Relaxed surfaces of Rb2Se9Sc6 (P-31m)

Miller indices refer to the conventional cell with roughly a = 6.7 Å, c = 11.4 Å. A slab's termination, or an adsorbate's site, needn't be the most stable one. Unless it was free, the lattice is the bulk crystal's, which may come from another functional.

A (0001) slab with Sc6Se9 beyond the crystal's formula (6 Rb, 24 Sc and 36 Se atoms), relaxed in r2SCAN:
66
Lattice="6.7474 0 0 0 11.6869 0 0 0 38.5501" pbc="T T F"
Rb 0.008 7.791 8.155
Se 5.612 1.948 10.487
Se 2.242 3.905 10.491
Se 5.619 5.836 10.518
Se 2.277 7.791 10.516
Se 5.619 9.745 10.518
Se 2.243 11.677 10.491
Sc 1.113 1.947 11.833
Sc 4.481 0.025 11.865
Sc 4.48 3.871 11.865
Sc 1.139 5.824 11.907
Sc 4.51 7.79 11.938
Sc 1.138 9.759 11.906
Se 6.741 0.008 13.599
Se 3.361 1.948 13.597
Se 6.741 3.888 13.598
Se 3.38 5.835 13.606
Se 0.014 7.791 13.607
Se 3.38 9.747 13.605
Sc 5.627 1.95 15.276
Sc 2.248 3.899 15.274
Sc 5.626 5.848 15.274
Sc 2.245 7.794 15.274
Sc 5.622 9.731 15.274
Sc 2.254 11.681 15.274
Se 4.509 0.002 16.705
Se 1.12 1.939 16.705
Se 4.493 3.901 16.705
Se 1.135 5.841 16.709
Se 4.494 7.781 16.71
Se 1.12 9.751 16.71
Rb 3.368 1.945 19.273
Rb 6.741 3.893 19.273
Rb 0.006 7.794 19.277
Rb 3.379 9.742 19.277
Se 5.628 1.936 21.84
Se 2.254 3.906 21.841
Se 5.612 5.846 21.841
Se 2.254 7.786 21.845
Se 5.627 9.748 21.845
Se 2.238 11.685 21.845
Sc 4.494 0.006 23.276
Sc 1.126 1.956 23.276
Sc 4.502 3.893 23.276
Sc 1.121 5.839 23.276
Sc 4.499 7.788 23.276
Sc 1.12 9.737 23.274
Se 3.367 1.94 24.945
Se 6.733 3.896 24.944
Se 3.367 5.852 24.944
Se 0.006 7.799 24.952
Se 3.386 9.739 24.953
Se 0.006 11.679 24.952
Sc 5.609 1.928 26.644
Sc 2.238 3.897 26.612
Sc 5.608 5.863 26.644
Sc 2.268 7.815 26.685
Sc 5.634 9.74 26.717
Sc 2.266 11.662 26.685
Se 1.129 1.942 28.032
Se 4.471 3.896 28.034
Se 1.128 5.851 28.032
Se 4.504 0.01 28.059
Se 4.505 7.782 28.059
Se 1.136 9.739 28.063
Rb 6.739 3.896 30.395

A (0001) slab (2 Rb, 6 Sc and 9 Se atoms), relaxed in r2SCAN:
17
Lattice="6.7474 0 0 -3.3737 5.8434 0 0 0 27.2251" pbc="T T F"
Rb 0 3.896 8.233
Se 2.236 0.024 10.51
Se 5.609 1.925 10.51
Se 2.276 3.895 10.51
Sc 1.12 1.953 11.942
Sc -2.242 3.897 11.942
Sc 1.122 5.836 11.942
Se 0 0 13.613
Se 3.374 1.948 13.611
Se 0 3.896 13.614
Sc 2.251 0.007 15.283
Sc 5.615 1.946 15.283
Sc 2.254 3.89 15.283
Se 1.098 1.949 16.715
Se -2.235 3.919 16.715
Se 1.137 5.82 16.715
Rb 3.374 1.948 18.992

A (0001) slab with Sc6Se9 beyond the crystal's formula (2 Rb, 12 Sc and 18 Se atoms), relaxed in r2SCAN:
32
Lattice="6.7474 0 0 -3.3737 5.8434 0 0 0 33.4284" pbc="T T F"
Se 2.25 0 7.941
Se -1.125 1.948 7.941
Se 2.249 3.895 7.941
Sc 4.499 0 9.263
Sc 1.124 1.947 9.263
Sc -2.25 3.896 9.263
Se 0 0 11.047
Se 3.374 1.948 11.047
Se 0 3.896 11.047
Sc 2.252 0 12.72
Sc -1.126 1.95 12.72
Sc 2.248 3.893 12.72
Se 4.509 0 14.153
Se 1.119 1.939 14.153
Se -2.254 3.905 14.153
Rb 3.374 1.948 16.714
Rb 0 3.896 16.714
Se 2.239 0 19.276
Se -1.119 1.939 19.276
Se 2.254 3.905 19.276
Sc 4.495 0 20.708
Sc 1.126 1.95 20.708
Sc -2.248 3.893 20.708
Se 0 0 22.381
Se 3.374 1.948 22.382
Se 0 3.896 22.382
Sc 2.248 0 24.165
Sc -1.124 1.947 24.165
Sc 2.25 3.896 24.165
Se 4.498 0 25.487
Se 1.125 1.948 25.487
Se -2.249 3.895 25.487
